Relaxed structures: amorphous SiO2/HfO2 with an oxide layer of 75% Ba and 25% Nd

Each slab has the added oxide between SiO2 below and HfO2 above. Learned potentials melted, quenched and relaxed it. DFT then relaxed only its middle, for up to 12 steps.

A slab (Ba6Hf24Nd2O105Si24), relaxed in r2SCAN:
161
Lattice="10.5 0 0 0 10.5 0 0 0 30" pbc="T T F"
O 5.676 0.878 5.274
O 5.989 3.707 5.406
O 4.788 8.552 5.489
O 7.83 5.786 5.681
O 5.156 6.067 6.036
O -0.001 6.681 6.128
Si 5.198 10.013 6.093
Si 5.959 2.256 6.156
Si 6.423 5.077 6.182
O 2.629 6.923 6.168
Si 4.192 7.309 6.396
O 1.403 4.589 6.545
Si 8.938 6.659 6.536
O 8.448 8.192 6.529
O 2.158 2.069 6.55
O 8.978 0.225 6.764
O 7.445 2.252 6.779
O 3.774 10.405 6.762
Si 1.363 6.176 6.868
O 10.113 2.678 7.072
O 6.44 9.789 7.114
Si 1.163 3.161 7.232
Si 3.377 1.341 7.346
O 4.737 2.256 7.256
Si 8.029 9.513 7.322
Si 8.837 1.728 7.376
O 6.666 4.734 7.776
O 8.926 6.031 8.046
O 4.245 7.67 7.993
O 1.363 6.406 8.496
O 6.693 7.176 8.617
Si 7.486 5.762 8.73
O 2.813 1.052 8.843
O 1.645 3.34 8.787
O 8.263 9.516 8.932
O 8.643 1.626 8.984
Si 5.213 7.354 9.234
O 0.375 0.657 9.33
Si 9.272 0.254 9.605
Si 1.56 1.81 9.572
O 4.146 6.175 9.739
Si 2.477 6.406 9.851
O 7.478 5.083 10.163
O 5.328 8.47 10.36
Ba 5.743 0.62 10.645
O 2.068 7.727 10.6
O 2.321 5.087 10.908
O 1.697 1.945 11.159
O 7.045 2.618 11.193
O 4.987 4.216 11.208
O 9.211 10.481 11.173
Si 6.648 4.129 11.368
O 8.596 7.928 11.776
Si 3.603 4.728 11.912
Ba 9.641 5.457 12.03
Ba 1.34 9.316 12.169
Si 8.404 9.445 12.224
O 6.923 9.925 12.5
O 7.173 5.013 12.588
Ba 6.016 7.333 12.667
Si 1.909 2.286 12.782
O 3.12 3.393 12.82
O 3.901 5.785 13.081
O 0.527 3.016 13.32
O 2.314 0.963 13.56
O 0.221 7.187 13.56
O 9.405 9.598 13.584
Si 9.648 8.101 14.29
O 8.105 7.53 14.538
Si 0.205 3.236 14.964
O 9.27 4.1 15.006
Nd 4.192 4.452 15.093
O 6.434 4.333 15.177
O 1.454 4.069 15.562
O 0.065 1.796 15.677
O 5.886 7.271 15.757
O 10.174 8.438 15.755
Si 7.857 4.363 15.876
Si 7.494 7.326 16.04
Ba 2.642 0.881 16.477
O 3.684 6.193 16.494
Nd 9.455 10.491 16.476
O 8.084 5.901 16.554
Ba 1.011 6.372 16.652
Si 4.722 7.346 16.92
O 4.139 3.092 17.011
O 7.709 8.588 17.049
O 7.876 3.339 17.132
O 4.087 8.828 17.098
O 0.792 9.918 17.465
O 5.399 7.157 18.442
Hf 3.97 3.67 18.831
O 2.233 2.401 18.894
O 2.296 4.956 18.926
O 2.332 7.693 18.918
O 9.111 10.349 18.861
O 9.6 2.461 19.011
O 5.925 4.49 19.015
O 9.601 5.005 18.975
O 9.574 7.804 18.96
O 5.935 9.94 19.043
Hf 7.907 3.735 19.067
Hf 7.745 8.868 19.099
O 2.624 10.234 19.106
Hf 4.116 8.849 19.225
Hf 0.763 8.992 19.211
Hf 0.692 3.606 19.484
O 4.413 2.085 20.103
O 7.462 2.108 20.234
Hf 5.829 6.035 20.389
O 7.49 7.337 20.363
Hf 5.944 0.806 20.545
Hf 2.509 1.111 20.496
Hf 9.396 1.06 20.477
Hf 2.418 6.319 20.5
Hf 9.451 6.375 20.477
O 4.227 7.408 20.679
O 0.7 7.423 20.812
O 0.602 10.214 20.839
O 0.714 2.193 20.918
O 4.107 4.871 20.89
O 7.727 4.901 20.895
O 0.689 4.924 21.009
O 7.727 10.116 20.969
O 4.199 10.165 21.009
O 2.426 0.8 22.606
O 5.926 0.804 22.607
O 9.419 0.805 22.607
O 2.427 6.05 22.605
O 5.925 6.053 22.605
O 9.418 6.054 22.606
O 2.431 3.524 22.797
O 5.931 3.527 22.803
O 9.43 3.528 22.803
O 2.432 8.775 22.799
O 5.932 8.777 22.803
O 9.43 8.779 22.803
Hf 0.681 4.641 23.09
Hf 4.181 4.642 23.09
Hf 7.679 4.644 23.093
Hf 0.681 9.891 23.09
Hf 4.182 9.891 23.091
Hf 7.68 9.894 23.094
Hf 2.431 2.055 24.19
Hf 5.931 2.056 24.193
Hf 9.43 2.058 24.192
Hf 2.431 7.304 24.188
Hf 5.931 7.304 24.192
Hf 9.43 7.307 24.191
O 0.677 0.762 24.56
O 4.181 0.761 24.562
O 7.676 0.765 24.567
O 0.683 3.203 24.616
O 4.179 3.203 24.617
O 7.682 3.206 24.618
O 0.677 6.011 24.558
O 4.18 6.01 24.561
O 7.676 6.014 24.565
O 0.683 8.452 24.616
O 4.18 8.452 24.617
O 7.682 8.455 24.619

A slab (Ba6Hf24Nd2O105Si24), relaxed in r2SCAN:
161
Lattice="10.5 0 0 0 10.5 0 0 0 30" pbc="T T F"
O 1.223 1.496 5.484
O 0.797 4.043 5.477
O 8.543 4.627 5.453
O 10.306 6.548 5.475
O 5.775 4.204 5.714
O 3.434 2.932 5.769
O 0.224 9.252 5.813
Si 10.056 5 5.958
Si 1.808 2.898 6.093
Si 1.114 0.074 6.266
Si 7.151 4.893 6.277
O 6.842 6.506 6.309
O 2.092 7.518 6.305
O 2.669 10.062 6.319
Si 0.482 7.724 6.357
O 4.549 8.046 6.615
Si 4.738 3.371 6.671
Si 3.081 8.616 6.953
Si 5.918 7.465 7.246
O 5.706 2.26 7.442
O 0.391 0.531 7.634
O 10.038 4.964 7.589
O 1.788 3.089 7.731
O 7.397 4.171 7.724
O 6.677 8.809 7.728
O 8.363 1.619 7.819
O 4.088 4.281 7.868
O 0.072 7.45 7.933
Si 7.131 2.637 8.209
Si 9.507 0.617 8.441
O 5.611 6.534 8.539
O 2.691 8.867 8.518
O 8.942 9.605 8.546
Si 2.647 4.184 8.603
O 1.87 5.605 8.593
Si 0.286 5.98 8.613
Si 7.537 9.067 9.074
O 2.815 0.925 9.296
Si 2.94 9.866 9.729
O 7.26 2.738 9.803
O 6.86 10.382 9.827
O 9.871 1.039 9.973
O 2.985 3.511 10.037
O 7.741 5.514 9.964
Si 6.453 6.483 9.97
O 10.318 5.86 10.134
O 7.253 7.891 10.108
O 4.432 9.476 10.19
Si 3.376 1.987 10.41
O 4.921 1.551 10.587
Si 5.551 0.022 10.802
Si 8.979 5.635 11.023
O 1.963 9.712 11.049
Si 7.676 3.064 11.315
O 5.659 6.121 11.347
Si 9.465 0.586 11.466
O 8.912 4.109 11.616
O 9.072 9.539 11.713
O 2.569 1.694 11.793
O 8.263 1.633 11.95
O 6.306 3.583 11.991
O 8.933 6.814 12.112
Si 1.805 0.318 12.289
O 5.704 10.15 12.314
O 0.242 0.845 12.461
Si 5.445 4.901 12.5
O 3.882 4.859 12.712
Si 9.382 8.258 12.84
Ba 3.087 7.702 12.958
O 0.417 8.258 13.285
O 2.382 10.377 13.68
Ba 7.168 0.35 14.018
O 6.177 5.062 13.99
O 8.389 8.624 14.049
Ba 2.538 3.215 14.149
O 4.89 2.712 14.965
O 4.398 7.49 15.032
Si 6.048 3.85 15.131
O 7.374 2.897 15.298
Ba 0.347 10.269 15.367
O 9.569 5.854 15.888
Ba 7.257 7.092 15.934
O 1.259 2.918 16.346
O 2.153 5.999 16.26
O 5.818 4.592 16.557
O 8.39 0.4 16.652
Hf 3.655 7.349 16.745
Hf 0.368 6.872 16.786
Nd 6.123 1.591 16.932
O 9.644 8.509 16.932
Ba 9.282 3.592 17.035
O 2.062 8.658 16.985
O 5.181 8.475 17.512
Nd 2.304 4.052 17.891
O 4.309 2.791 18.237
Hf 8.991 9.837 18.322
O 0.339 0.455 18.439
O 7.156 2.908 18.352
O 0.448 5.72 18.421
O 4.094 5.78 18.358
O 7.237 5.705 18.52
O 3.857 0.075 18.723
Hf 5.745 4.335 18.715
O 7.063 0.385 18.762
Hf 1.915 9.616 18.873
O 7.645 8.459 19.103
Hf 5.678 9.425 19.185
O 0.128 8.514 19.374
O 2.583 7.928 19.671
O 2.033 2.633 19.798
O 9.263 2.789 19.931
Hf 3.919 1.677 20.066
Hf 7.318 6.773 20.137
Hf 0.308 1.591 20.207
Hf 7.457 1.818 20.177
Hf 3.885 6.584 20.242
Hf 0.477 6.732 20.17
O 5.639 2.836 20.358
O 5.462 7.908 20.403
O 2.016 0.191 20.649
O 9.072 0.295 20.562
O 5.645 5.418 20.596
O 9.149 6.007 20.645
O 5.49 0.297 20.729
O 2.137 5.549 20.676
O 0.345 1.478 22.307
O 3.851 1.475 22.302
O 7.356 1.475 22.302
O 0.354 6.731 22.316
O 3.861 6.73 22.308
O 7.355 6.728 22.311
O 0.352 4.205 22.505
O 3.855 4.202 22.493
O 7.354 4.2 22.502
O 3.851 9.45 22.501
O 7.355 9.447 22.503
O 0.35 9.45 22.508
Hf 2.101 0.067 22.791
Hf 5.603 0.064 22.785
Hf 9.101 0.067 22.791
Hf 2.106 5.32 22.792
Hf 5.605 5.319 22.79
Hf 9.102 5.32 22.797
Hf 0.351 2.732 23.892
Hf 3.853 2.732 23.884
Hf 7.352 2.728 23.888
Hf 0.352 7.983 23.901
Hf 3.854 7.981 23.894
Hf 7.353 7.98 23.898
O 2.101 1.44 24.258
O 5.604 1.436 24.254
O 9.099 1.437 24.265
O 2.106 3.88 24.314
O 5.6 3.878 24.314
O 9.1 3.879 24.322
O 2.111 6.689 24.266
O 5.604 6.686 24.267
O 9.102 6.688 24.273
O 2.102 9.132 24.322
O 5.602 9.129 24.318
O 9.1 9.131 24.326

A slab (Ba6Hf24Nd2O105Si24), relaxed in r2SCAN:
161
Lattice="10.5 0 0 0 10.5 0 0 0 30" pbc="T T F"
O 4.267 8.167 5.401
O 4.216 2.88 5.529
O 5.078 5.465 5.455
O 3.462 0.288 5.644
O 9.48 2.924 5.841
O 1.594 2.156 5.923
O 6.843 3.628 5.894
O 1.657 8.867 6.04
Si 5.203 6.975 6.08
Si 3.172 1.799 6.2
Si 5.261 3.991 6.154
O 6.788 7.422 6.183
Si 3.259 9.254 6.151
O 10.28 0.239 6.276
O 8.656 5.58 6.364
O 9.494 8.159 6.412
Si 0.085 1.847 6.473
Si 8.335 3.964 6.468
Si 8.275 7.118 6.844
Si 0.212 9.227 6.764
O 4.516 6.729 7.52
O 3.715 9.208 7.722
O 3.427 1.845 7.811
O 4.916 3.97 7.767
O 8.313 3.641 8.049
O 0.013 2.103 8.074
O 0.502 9.185 8.382
O 8.092 7.309 8.464
Si 3.869 7.798 8.52
Si 4.4 2.756 8.74
Si 9.313 2.744 8.942
O 2.362 7.375 8.947
O 5.733 1.923 9.135
Si 1.148 8.309 9.597
O 8.332 1.68 9.71
Si 8.764 7.398 9.923
O 3.555 3.29 9.977
O 10.108 3.688 9.959
O 10.381 7.3 9.993
O 4.629 7.81 10.011
Si 6.897 2.163 10.326
O 8.078 6.112 10.613
O 8.23 8.758 10.644
O 1.738 9.274 10.673
O 7.186 3.692 10.819
O 1.641 4.791 11.159
Ba 3.815 10.399 11.24
Si 3.156 4.203 11.262
O 4.22 5.416 11.332
Si 0.238 4.009 11.388
Si 4.472 7.024 11.484
O 6.351 1.39 11.617
Si 7.97 4.875 11.601
O 9.476 4.621 12.204
Si 8.494 9.122 12.209
O 0.577 2.717 12.29
O 5.836 7.347 12.295
O 3.278 7.66 12.348
O 9.937 9.82 12.302
O 3.179 3.079 12.446
O 1.897 0.685 12.874
O 7.168 5.253 12.95
O 7.35 9.979 12.924
O 8.394 7.666 12.992
Si 6.4 0.802 13.207
Si 1.907 2.313 13.165
Si 6.994 6.841 13.334
Si 0.609 10.194 13.38
O 4.913 0.36 13.552
O 1.342 8.793 13.734
Si 2.508 7.623 13.838
O 1.799 6.264 14.225
O 7.128 1.684 14.335
O 10.48 0.387 14.645
O 1.784 2.673 14.687
Ba 9.542 2.81 14.853
O 6.788 6.92 14.895
O 3.531 8.179 14.944
Ba 9.908 7.536 15.406
Ba 3.063 0.302 15.744
Ba 2.002 4.678 16.315
Nd 5.157 7.511 16.361
Nd 7.221 0.222 16.502
Ba 6.293 3.815 16.512
O 9.759 5.381 16.578
O 4.289 2.254 16.831
O 8.752 9.211 16.788
O 8.447 2.104 16.938
O 4.39 5.505 17.036
O 5.069 9.658 17.179
O 0.175 7.514 18.334
O 0.071 3.689 18.518
Hf 9.497 5.643 18.527
O 2.75 0.371 18.566
O 10.45 0.458 18.585
O 7.991 4.159 18.612
O 7.902 0.273 18.698
O 2.741 4.016 18.722
O 8.138 7.279 18.664
O 5.391 7.413 18.697
O 2.946 7.504 18.7
Hf 9.271 2.134 18.831
Hf 3.893 2.217 18.756
Hf 9.367 9.092 18.773
O 5.312 3.676 19.087
Hf 4.155 5.678 19.105
Hf 4.206 9.27 19.09
O 5.186 0.837 19.436
O 0.363 5.677 20.118
Hf 1.47 7.441 20.098
Hf 1.383 0.42 20.162
Hf 1.352 3.856 20.213
Hf 6.833 7.375 20.207
Hf 6.82 0.259 20.336
Hf 6.895 4.112 20.275
O 0.34 9.14 20.316
O 0.212 2.13 20.483
O 7.862 2.192 20.549
O 5.62 5.718 20.509
O 5.639 9.095 20.494
O 2.792 2.174 20.625
O 8.167 9.108 20.633
O 2.834 5.716 20.691
O 8.146 5.687 20.727
O 2.853 9.247 20.677
O 1.686 0.43 22.347
O 6.936 0.427 22.348
O 1.686 3.928 22.349
O 6.933 3.929 22.349
O 1.685 7.429 22.346
O 6.936 7.425 22.346
O 4.213 0.43 22.548
O 9.466 0.426 22.547
O 4.213 3.932 22.547
O 9.463 3.924 22.548
O 4.214 7.43 22.545
O 9.464 7.427 22.545
Hf 3.103 2.18 22.832
Hf 8.352 2.175 22.833
Hf 3.102 5.681 22.832
Hf 8.353 5.676 22.831
Hf 3.103 9.179 22.832
Hf 8.354 9.178 22.832
Hf 0.442 0.425 23.935
Hf 5.688 0.428 23.934
Hf 0.439 3.924 23.934
Hf 5.688 3.929 23.935
Hf 0.438 7.425 23.933
Hf 5.691 7.428 23.933
O 1.737 2.177 24.305
O 6.983 2.177 24.304
O 1.737 5.679 24.305
O 6.987 5.68 24.306
O 1.737 9.177 24.305
O 6.986 9.18 24.303
O 4.543 2.181 24.36
O 9.796 2.174 24.359
O 4.546 5.682 24.359
O 9.796 5.676 24.357
O 4.545 9.178 24.359
O 9.796 9.175 24.358

A slab (Ba6Hf24Nd2O105Si24), relaxed in r2SCAN:
161
Lattice="10.5 0 0 0 10.5 0 0 0 30" pbc="T T F"
O 6.141 0.869 5.495
O 4.824 8.987 5.616
O 6.362 3.542 5.722
O 5.346 5.989 5.674
O 8.602 1.873 5.782
O 3.577 0.885 6.116
Si 7.016 2.098 6.122
Si 4.957 0.007 6.224
O 10.083 3.88 6.245
O 0.947 1.643 6.256
O 1.465 5.712 6.35
O 9.335 6.486 6.306
Si 5.143 7.518 6.284
Si 9.977 2.309 6.591
Si 5.979 4.816 6.652
Si 10.425 5.354 6.802
O 6.708 7.78 6.764
Si 2.174 0.802 6.936
O 1.809 9.721 6.908
O 3.753 7.246 7.147
Si 7.979 6.825 7.182
O 7.331 5.355 7.371
Si 2.366 6.455 7.501
O 6.782 2.084 7.735
O 5.356 10.391 7.821
O 5.014 4.557 7.932
O 1.222 7.476 8.046
O 9.706 1.882 8.138
Si 1.21 9.049 8.256
O 10.347 5.186 8.417
O 2.41 1.189 8.533
O 8.545 7.534 8.502
O 10.334 9.829 8.531
Si 6.513 0.741 8.592
O 2.702 5.34 8.628
O 7.905 10.429 8.611
Si 9.359 0.531 8.972
Si 4.13 4.897 9.249
O 1.788 9.037 9.826
O 3.636 3.439 9.925
Si 2.812 1.971 10.015
Si 10.201 4.905 10.038
O 6.215 1.079 10.112
O 4.647 6.178 10.132
Si 8.578 7.39 10.105
O 9.572 3.507 10.41
O 9.435 0.849 10.527
Ba 4.589 9.382 10.493
O 6.478 4.567 10.62
O 9.07 5.962 10.584
O 6.995 7.388 10.596
O 1.324 2.132 10.73
O 9.667 8.455 10.714
O 1.054 5.319 10.845
O 3.605 1.073 11.042
Si 6.069 6.047 10.995
Si 0.734 8.762 11.107
Nd 7.692 2.757 11.31
Si 0.235 1.204 11.457
O 0.831 10.216 11.863
O 1.35 7.643 12.083
Si 1.292 5.935 12.365
O 5.727 6.248 12.577
O 9.922 1.74 12.754
O 4.907 8.826 12.853
Ba 4.363 3.478 12.973
O 2.679 5.5 13.02
O 7.33 3.732 13.234
O 0.004 5.62 13.28
Si 5.619 7.596 13.564
O 7.285 7.825 13.792
O 9.078 9.871 13.779
Si 9.805 0.809 14.14
Nd 8.479 5.414 14.143
Ba 2.553 9.53 14.233
O 0.761 0.701 14.722
Si 8.227 8.826 14.696
O 5.572 1.597 15.002
O 4.944 7.224 14.961
O 8.848 1.7 15.107
O 2.986 3.142 15.173
O 9.17 7.682 15.401
O 7.273 9.719 15.651
Ba 3.009 5.757 15.787
O 1.349 7.888 15.842
Hf 7.179 1.183 16.087
Ba 0.596 2.858 16.193
O 9.182 4.756 16.182
Hf 4.224 2.216 16.407
O 3.284 0.181 16.525
Si 10.408 8.029 16.507
O 4.983 4.133 16.817
O 9.908 9.501 16.934
Ba 5.227 8.856 17.044
O 5.882 1.66 17.625
O 10.302 6.972 17.806
O 8.075 0.876 17.938
O 3.113 2.102 18.148
Hf 9.046 5.175 18.087
O 4.292 6.486 18.128
O 7.304 6.455 18.119
Hf 2.329 0.118 18.347
O 0.546 1.272 18.284
Hf 5.763 5.048 18.378
O 7.603 3.833 18.536
O 10.465 3.939 18.661
Hf 9.596 10.372 18.752
O 3.451 9.131 18.904
O 0.878 9.289 19.143
Hf 7.037 2.031 19.409
O 5.857 8.633 19.526
O 5.434 3.592 19.694
Hf 0.312 7.518 19.832
Hf 4.032 7.504 19.834
O 8.946 8.784 19.816
Hf 0.64 2.567 19.922
Hf 7.365 7.518 19.897
Hf 3.811 2.522 19.992
O 9.14 1.316 20.249
O 9.196 6.186 20.206
O 2.11 6.723 20.227
O 2.207 1.018 20.305
O 5.521 1.107 20.331
O 2.227 3.668 20.266
O 5.691 6.191 20.343
O 0.38 2.227 21.98
O 3.873 2.229 21.978
O 7.381 2.226 21.977
O 0.379 7.476 21.975
O 3.874 7.479 21.975
O 7.381 7.477 21.973
O 0.384 4.949 22.171
O 3.881 4.953 22.17
O 7.383 4.951 22.165
O 0.383 10.2 22.17
O 3.881 10.204 22.169
O 7.383 10.202 22.171
Hf 2.131 0.821 22.463
Hf 5.633 0.819 22.461
Hf 9.134 0.818 22.463
Hf 2.132 6.07 22.461
Hf 5.634 6.068 22.456
Hf 9.134 6.068 22.458
Hf 0.383 3.483 23.564
Hf 3.882 3.486 23.561
Hf 7.384 3.485 23.558
Hf 0.382 8.732 23.56
Hf 3.881 8.735 23.559
Hf 7.383 8.731 23.558
O 2.131 2.193 23.935
O 5.631 2.194 23.929
O 9.133 2.191 23.933
O 2.129 7.443 23.931
O 5.632 7.442 23.924
O 9.131 7.44 23.927
O 2.135 4.636 23.991
O 5.635 4.634 23.985
O 9.131 4.634 23.987
O 2.133 9.885 23.989
O 5.632 9.883 23.988
O 9.133 9.881 23.989

A slab (Ba6Hf24Nd2O105Si24), relaxed in r2SCAN:
161
Lattice="10.5 0 0 0 10.5 0 0 0 30" pbc="T T F"
O 1.266 4.502 5.417
O 0.423 7.21 5.525
O 9.204 5.132 5.594
O 2.024 1.841 5.742
O 6.231 4.824 5.782
O 1.295 9.807 5.81
O 7.524 7.031 5.851
O 6.347 9.361 5.932
Si 0.225 5.643 5.981
O 9.134 9.117 5.965
O 3.734 3.728 6.126
Si 2.143 3.384 6.246
Si 7.704 5.474 6.188
Si 0.193 8.676 6.25
O 3.873 10.435 6.334
Si 7.675 8.526 6.412
Si 2.305 0.413 6.476
Si 4.957 4.532 6.81
Si 5.14 9.681 7.007
O 4.251 5.845 7.449
O 0.579 5.734 7.575
O 7.866 5.01 7.737
O 4.654 8.32 7.746
O 1.551 3.405 7.788
O 0.396 8.59 7.842
O 5.615 3.677 8.027
O 7.579 8.41 8.037
O 2.048 0.667 8.059
O 5.914 10.472 8.209
O 7.849 2.363 8.476
Si 4.088 7.032 8.536
Si 7.139 3.821 8.556
Si 1.022 4.642 8.7
O 2.556 7.418 8.886
Si 7.001 9.549 9.032
Si 1.189 8.236 9.19
O 10.351 1.402 9.374
O 8.282 10.431 9.374
Si 1.317 0.692 9.494
Si 8.721 1.456 9.58
O 10.163 4.642 9.629
O 2.141 4.841 9.872
O 4.824 6.78 9.905
O 1.321 9.62 10.022
O 7.054 4.407 10.107
O 0.307 7.293 10.141
O 6.456 8.775 10.314
O 2.272 1.424 10.54
Si 10.18 5.903 10.674
O 8.323 1.851 11.08
O 8.696 6.297 11.083
Si 5.489 7.708 11.063
Si 7.415 5.317 11.411
Si 2.092 4.826 11.549
O 6.345 6.526 11.811
O 0.627 5.538 11.939
Si 2.451 1.781 12.123
O 4.63 8.508 12.117
O 1.966 3.341 12.172
O 3.266 5.671 12.163
Si 8 1.181 12.559
O 7.607 10.126 12.6
O 3.921 1.675 12.688
Ba 2.315 8.091 12.748
O 7.642 4.63 12.802
O 1.454 0.739 12.953
O 6.898 2.033 13.345
O 9.427 1.369 13.358
Ba 4.987 4.028 13.376
Ba 8.066 7.923 13.482
Ba 5.31 0.081 14.045
Si 0.331 1.077 14.122
O 0.705 2.47 14.811
Ba 8.53 3.413 14.93
O 2.244 6.442 14.972
O 3.704 8.701 15.009
O 10.049 7.404 15.087
O 0.141 10.324 15.141
O 6.438 4.784 15.775
Si 0.828 6.728 15.783
O 3.787 3.249 15.886
Si 3.077 7.618 15.958
O 7.958 9.063 16.082
O 6.707 2.018 16.324
O 1.537 8.039 16.563
Hf 9.784 9.099 16.558
Nd 1.585 3.372 16.651
O 0.465 5.482 16.713
Hf 5.446 3.48 16.833
O 4.004 6.856 17.032
O 10.216 2.082 17.498
Ba 7.305 6.563 17.479
O 9.681 7.654 18.046
Nd 7.269 0.854 18.142
O 9.399 10.159 18.431
O 5.374 4.81 18.532
O 2.244 2.158 18.625
O 5.239 2.229 18.559
O 2.073 4.781 18.683
O 9.16 4.967 18.705
O 5.377 10.085 18.665
O 2.104 10.161 18.759
Hf 0.468 1.032 18.938
Hf 3.722 6.105 18.94
Hf 0.304 6.156 18.959
O 2.067 7.277 19.014
Hf 3.814 0.89 19.212
O 7.503 2.525 19.722
O 7.352 7.862 19.712
O 4.351 7.565 20.076
Hf 9.068 8.871 20.123
Hf 5.644 3.575 20.201
Hf 8.977 3.775 20.245
O 0.22 2.468 20.299
Hf 2.095 3.52 20.294
Hf 1.962 8.812 20.271
Hf 5.762 8.94 20.282
O 0.127 7.641 20.46
O 3.839 2.337 20.631
O 3.814 4.882 20.674
O 0.406 4.961 20.707
O 0.331 10.173 20.678
O 7.433 10.203 20.708
O 7.248 4.817 20.777
O 3.784 10.081 20.766
O 5.588 3.747 22.371
O 2.084 3.755 22.368
O 9.084 3.75 22.369
O 2.079 9.001 22.368
O 5.585 8.998 22.373
O 9.076 9.001 22.372
O 2.084 1.026 22.57
O 5.585 1.022 22.577
O 9.082 1.026 22.572
O 2.082 6.278 22.554
O 5.581 6.272 22.562
O 9.079 6.275 22.558
Hf 0.331 5.16 22.846
Hf 3.83 5.159 22.852
Hf 7.332 5.156 22.852
Hf 0.331 10.411 22.858
Hf 3.832 10.411 22.864
Hf 7.333 10.409 22.865
Hf 2.081 7.742 23.947
Hf 2.085 2.497 23.954
Hf 5.586 2.494 23.959
Hf 9.086 2.497 23.956
Hf 5.582 7.739 23.952
Hf 9.081 7.74 23.95
O 0.333 3.786 24.319
O 3.832 3.785 24.324
O 7.336 3.784 24.326
O 0.327 9.031 24.323
O 3.827 9.029 24.326
O 7.33 9.028 24.332
O 0.336 1.345 24.385
O 3.834 1.345 24.39
O 7.336 1.343 24.393
O 0.332 6.59 24.374
O 3.829 6.59 24.378
O 7.331 6.588 24.378

A slab (Ba6Hf24Nd2O105Si24), relaxed in r2SCAN:
161
Lattice="10.5 0 0 0 10.5 0 0 0 30" pbc="T T F"
O 4.432 2.27 5.449
O 1.666 3.479 5.566
O 6.175 0.134 5.735
O 9.395 3.806 5.794
O 7.003 2.709 5.867
O 8.606 9.774 6.118
Si 5.783 1.675 6.177
Si 3.135 2.977 6.183
O 7.207 5.324 6.41
O 6.801 7.912 6.391
O 0.163 8.031 6.441
Si 0.353 3.848 6.518
Si 7.929 3.869 6.52
Si 7.053 9.508 6.561
O 0.58 0.2 6.675
O 3.737 4.37 6.748
O 2.503 6.864 6.894
Si 10.016 9.482 6.858
O 0.433 5.36 7.135
O 2.725 1.775 7.188
Si 6.63 6.561 7.296
Si 0.928 6.899 7.347
Si 3.577 5.791 7.493
O 5.041 6.431 7.585
Si 1.262 1.297 7.678
O 0.365 2.667 7.665
O 5.627 1.62 7.811
O 8.175 3.65 8.107
O 6.676 9.743 8.134
O 9.646 9.429 8.426
O 7.392 6.573 8.741
Si 6.426 0.661 8.869
O 2.892 5.455 8.925
O 0.65 7.372 8.903
O 1.536 0.612 9.106
O 7.923 1.244 9.131
Si 8.002 2.861 9.454
Si 10.308 8.527 9.601
O 5.42 0.417 10.076
O 6.579 3.393 10.07
Si 7.931 6.768 10.27
O 9.062 7.921 10.417
O 9.201 3.061 10.503
Si 3.086 5.832 10.498
O 3.548 8.882 10.528
O 2.217 2.718 10.61
O 4.544 6.522 10.551
Si 1.601 1.205 10.693
O 0.804 9.11 10.729
O 8.482 5.433 11.001
Si 4.312 10.234 11.038
O 1.996 6.876 11.109
O 6.807 7.412 11.235
Si 2.181 8.471 11.334
O 2.991 0.567 11.385
O 0.337 1.039 11.629
Si 6.102 3.606 11.624
O 3.108 4.739 11.659
O 4.779 2.737 11.798
Si 8.875 4.023 11.791
Si 5.526 6.614 11.812
Si 3.148 3.13 11.912
Ba 8.356 0.159 12.233
O 5.906 5.104 12.187
O 5.291 9.915 12.28
O 7.497 3.218 12.409
O 2.22 8.766 12.912
O 9.873 4.175 12.977
O 5.047 7.411 13.136
O 2.679 2.647 13.32
Si 5.454 8.954 13.599
Ba 0.396 6.384 13.943
O 6.918 9.167 14.13
Ba 0.537 1.866 14.332
O 8.619 1.02 14.432
Si 2.675 9.002 14.506
O 4.27 9.457 14.58
O 5.13 4.014 15.242
O 2.552 7.548 15.187
O 1.847 10.157 15.209
Ba 7.588 3.477 15.309
O 1.621 4.839 15.313
Ba 3.976 1.794 15.471
O 9.416 5.393 16.023
Nd 4.239 5.802 15.951
O 9.395 8.351 15.963
Nd 7.835 10.194 16.06
O 6.407 6.752 16.238
O 6.309 1.493 16.63
Hf 8.286 6.906 16.757
O 9.795 2.676 16.866
Hf 0.608 4.329 16.852
O 2.152 2.937 17.197
Ba 1.335 8.366 17.388
O 1.003 5.814 18.127
O 7.548 8.494 18.096
O 4.52 5.791 18.282
O 4.542 8.524 18.29
O 8.038 0.559 18.381
O 4.188 0.698 18.395
O 7.792 5.92 18.463
O 0.846 1.009 18.648
Hf 6.099 1.728 18.609
Hf 9.483 2.008 18.747
Hf 5.989 7.262 18.74
Hf 2.73 2.083 18.901
O 4.679 3.094 19.13
O 7.578 3.051 19.149
O 9.998 3.801 19.491
O 9.8 8.935 19.666
O 2.356 8.974 19.72
Hf 4.269 9.724 19.872
Hf 7.922 9.668 19.916
O 2.346 3.737 19.959
Hf 8.082 4.821 20.031
Hf 4.177 4.858 20.004
Hf 0.915 5.233 20.053
Hf 0.812 10.126 20.163
O 6.139 0.613 20.318
O 6.152 8.552 20.3
O 6.103 5.746 20.439
O 2.653 0.854 20.581
O 9.519 0.878 20.556
O 9.615 6.064 20.591
O 2.667 6.161 20.561
O 0.865 4.83 22.177
O 4.364 4.833 22.175
O 7.874 4.832 22.177
O 0.866 10.081 22.176
O 4.367 10.084 22.176
O 7.874 10.08 22.177
O 0.866 2.109 22.372
O 4.362 2.111 22.369
O 7.863 2.109 22.374
O 0.862 7.358 22.376
O 4.362 7.36 22.372
O 7.859 7.358 22.375
Hf 2.613 0.997 22.659
Hf 6.112 0.999 22.661
Hf 9.614 0.996 22.66
Hf 2.611 6.248 22.661
Hf 6.11 6.247 22.663
Hf 9.611 6.246 22.663
Hf 0.865 3.582 23.761
Hf 4.363 3.583 23.76
Hf 7.866 3.582 23.761
Hf 0.863 8.833 23.762
Hf 4.363 8.833 23.761
Hf 7.863 8.832 23.761
O 2.613 4.878 24.134
O 6.114 4.876 24.131
O 9.615 4.877 24.136
O 2.612 10.128 24.132
O 6.115 10.127 24.131
O 9.615 10.126 24.134
O 2.615 2.437 24.186
O 6.111 2.437 24.185
O 9.615 2.436 24.183
O 2.613 7.688 24.187
O 6.109 7.686 24.189
O 9.61 7.686 24.186
